Relaxed crystal structures

TiGe2O6 (C2/c), relaxed in r2SCAN+rVV10:
{"group": "C2/c", "cell": {"a": 9.929, "b": 8.851, "c": 5.53, "beta": 109.79}, "sites": [["Ti", "4e", 0, 0.101, 0.25], ["Ge", "8f", 0.2048, 0.4133, 0.2546], ["O", "8f", 0.107, 0.0696, 0.6273], ["O", "8f", 0.1339, 0.5243, 0.4404], ["O", "8f", 0.143, 0.2285, 0.244]]}

Zr2TiO6 (P42/mnm), relaxed in r2SCAN+rVV10:
{"group": "P4_2/mnm", "cell": {"a": 4.763, "c": 9.465}, "sites": [["Zr", "4e", 0, 0, 0.3327], ["Ti", "2a", 0, 0, 0], ["O", "4f", 0.2948, 0.2948, 0], ["O", "8j", 0.3097, 0.3097, 0.3425]]}

Zr2TiO6 (Pbcn), relaxed in r2SCAN+rVV10:
{"group": "Pbcn", "cell": {"a": 14.792, "b": 5.226, "c": 5.04}, "sites": [["Ti", "4c", 0, 0.1943, 0.25], ["Zr", "8d", 0.1646, 0.2597, 0.6918], ["O", "8d", 0.087, 0.4128, 0.3802], ["O", "8d", 0.0779, 0.0763, 0.9635], ["O", "8d", 0.2486, 0.0472, 0.4439]]}

HfTi2O6 (Pbcn), relaxed in r2SCAN+rVV10:
{"group": "Pbcn", "cell": {"a": 14.202, "b": 5.288, "c": 4.972}, "sites": [["Hf", "4c", 0, 0.2331, 0.25], ["Ti", "8d", 0.1684, 0.3142, 0.8174], ["O", "8d", 0.0857, 0.4295, 0.5305], ["O", "8d", 0.0807, 0.0829, 0.9348], ["O", "8d", 0.2615, 0.1258, 0.6495]]}
